Relaxed structures from a DFT study of Al (Fm-3m); in shear on (111) along [11-2]

They can include metastable forms, forms that only their symmetry keeps from distorting, and reference structures, such as a clean host or a free molecule. Many lattices were held, and may come from another functional.

The crystal (Al), relaxed in r2SCAN with its shear strain held at 1.4% and its other strains free:
{"group": "C2/m", "cell": {"a": 4.864, "b": 2.822, "c": 2.839, "beta": 125.49}, "sites": [["Al", "2a", 0, 0, 0]]}

The crystal (Al), relaxed in r2SCAN with its shear strain held at 3.5% and its other strains free:
{"group": "C2/m", "cell": {"a": 4.838, "b": 2.825, "c": 2.868, "beta": 125.89}, "sites": [["Al", "2a", 0, 0, 0]]}

The crystal (Al), relaxed in r2SCAN with its shear strain held at 7% and its other strains free:
{"group": "C2/m", "cell": {"a": 4.805, "b": 2.828, "c": 2.921, "beta": 126.68}, "sites": [["Al", "2a", 0, 0, 0]]}

The crystal (Al), relaxed in r2SCAN with its shear strain held at 10.5% and its other strains free:
{"group": "C2/m", "cell": {"a": 4.788, "b": 2.829, "c": 2.978, "beta": 127.62}, "sites": [["Al", "2a", 0, 0, 0]]}

The crystal (Al), relaxed in r2SCAN with its shear strain held at 14% and its other strains free:
{"group": "C2/m", "cell": {"a": 4.781, "b": 2.826, "c": 3.039, "beta": 128.65}, "sites": [["Al", "2a", 0, 0, 0]]}

The crystal (Al), relaxed in r2SCAN with its shear strain held at 17.5% and its other strains free:
{"group": "C2/m", "cell": {"a": 4.788, "b": 2.816, "c": 3.105, "beta": 129.72}, "sites": [["Al", "2a", 0, 0, 0]]}

The crystal (Al), relaxed in r2SCAN with its shear strain held at 21% and its other strains free:
{"group": "C2/m", "cell": {"a": 4.8, "b": 2.805, "c": 3.172, "beta": 130.79}, "sites": [["Al", "2a", 0, 0, 0]]}

The crystal (Al), relaxed in r2SCAN with its shear strain held at 24.5% and its other strains free:
{"group": "C2/m", "cell": {"a": 4.814, "b": 2.796, "c": 3.238, "beta": 131.89}, "sites": [["Al", "2a", 0, 0, 0]]}

The crystal (Al), relaxed in r2SCAN with its shear strain held at 18.97% and its other strains free:
{"group": "C2/m", "cell": {"a": 4.792, "b": 2.811, "c": 3.133, "beta": 130.16}, "sites": [["Al", "2a", 0, 0, 0]]}

The crystal (Al), relaxed in PBEsol with its shear strain held at 1.4% and its other strains free:
{"group": "C2/m", "cell": {"a": 4.898, "b": 2.842, "c": 2.858, "beta": 125.51}, "sites": [["Al", "2a", 0, 0, 0]]}

The crystal (Al), relaxed in PBEsol with its shear strain held at 3.5% and its other strains free:
{"group": "C2/m", "cell": {"a": 4.873, "b": 2.844, "c": 2.888, "beta": 125.93}, "sites": [["Al", "2a", 0, 0, 0]]}

The crystal (Al), relaxed in PBEsol with its shear strain held at 7% and its other strains free:
{"group": "C2/m", "cell": {"a": 4.84, "b": 2.848, "c": 2.941, "beta": 126.73}, "sites": [["Al", "2a", 0, 0, 0]]}

The crystal (Al), relaxed in PBEsol with its shear strain held at 10.5% and its other strains free:
{"group": "C2/m", "cell": {"a": 4.823, "b": 2.849, "c": 2.999, "beta": 127.67}, "sites": [["Al", "2a", 0, 0, 0]]}

The crystal (Al), relaxed in PBEsol with its shear strain held at 14% and its other strains free:
{"group": "C2/m", "cell": {"a": 4.819, "b": 2.844, "c": 3.062, "beta": 128.68}, "sites": [["Al", "2a", 0, 0, 0]]}

The crystal (Al), relaxed in PBEsol with its shear strain held at 17.5% and its other strains free:
{"group": "C2/m", "cell": {"a": 4.829, "b": 2.831, "c": 3.13, "beta": 129.73}, "sites": [["Al", "2a", 0, 0, 0]]}

The crystal (Al), relaxed in PBEsol with its shear strain held at 21% and its other strains free:
{"group": "C2/m", "cell": {"a": 4.844, "b": 2.817, "c": 3.2, "beta": 130.79}, "sites": [["Al", "2a", 0, 0, 0]]}

The crystal (Al), relaxed in PBEsol with its shear strain held at 24.5% and its other strains free:
{"group": "C2/m", "cell": {"a": 4.861, "b": 2.806, "c": 3.268, "beta": 131.87}, "sites": [["Al", "2a", 0, 0, 0]]}

The crystal (Al), relaxed in PBEsol with its shear strain held at 22.75% and its other strains free:
{"group": "C2/m", "cell": {"a": 4.853, "b": 2.811, "c": 3.234, "beta": 131.33}, "sites": [["Al", "2a", 0, 0, 0]]}

The crystal (Al), relaxed in PBEsol with its shear strain held at 19.49% and its other strains free:
{"group": "C2/m", "cell": {"a": 4.836, "b": 2.823, "c": 3.17, "beta": 130.33}, "sites": [["Al", "2a", 0, 0, 0]]}

The crystal (Al), relaxed in RPBE with its shear strain held at 1.4% and its other strains free:
{"group": "C2/m", "cell": {"a": 4.955, "b": 2.874, "c": 2.891, "beta": 125.5}, "sites": [["Al", "2a", 0, 0, 0]]}

The crystal (Al), relaxed in RPBE with its shear strain held at 3.5% and its other strains free:
{"group": "C2/m", "cell": {"a": 4.929, "b": 2.876, "c": 2.922, "beta": 125.92}, "sites": [["Al", "2a", 0, 0, 0]]}

The crystal (Al), relaxed in RPBE with its shear strain held at 7% and its other strains free:
{"group": "C2/m", "cell": {"a": 4.897, "b": 2.879, "c": 2.976, "beta": 126.73}, "sites": [["Al", "2a", 0, 0, 0]]}

The crystal (Al), relaxed in RPBE with its shear strain held at 10.5% and its other strains free:
{"group": "C2/m", "cell": {"a": 4.881, "b": 2.88, "c": 3.035, "beta": 127.65}, "sites": [["Al", "2a", 0, 0, 0]]}

The crystal (Al), relaxed in RPBE with its shear strain held at 14% and its other strains free:
{"group": "C2/m", "cell": {"a": 4.878, "b": 2.873, "c": 3.1, "beta": 128.66}, "sites": [["Al", "2a", 0, 0, 0]]}

The crystal (Al), relaxed in RPBE with its shear strain held at 17.5% and its other strains free:
{"group": "C2/m", "cell": {"a": 4.889, "b": 2.859, "c": 3.17, "beta": 129.71}, "sites": [["Al", "2a", 0, 0, 0]]}

The crystal (Al), relaxed in RPBE with its shear strain held at 21% and its other strains free:
{"group": "C2/m", "cell": {"a": 4.907, "b": 2.843, "c": 3.241, "beta": 130.77}, "sites": [["Al", "2a", 0, 0, 0]]}

The crystal (Al), relaxed in RPBE with its shear strain held at 24.5% and its other strains free:
{"group": "C2/m", "cell": {"a": 4.926, "b": 2.83, "c": 3.312, "beta": 131.84}, "sites": [["Al", "2a", 0, 0, 0]]}

The crystal (Al), relaxed in RPBE with its shear strain held at 22.75% and its other strains free:
{"group": "C2/m", "cell": {"a": 4.916, "b": 2.836, "c": 3.277, "beta": 131.31}, "sites": [["Al", "2a", 0, 0, 0]]}

The crystal (Al), relaxed in RPBE with its shear strain held at 19.6% and its other strains free:
{"group": "C2/m", "cell": {"a": 4.899, "b": 2.85, "c": 3.212, "beta": 130.34}, "sites": [["Al", "2a", 0, 0, 0]]}
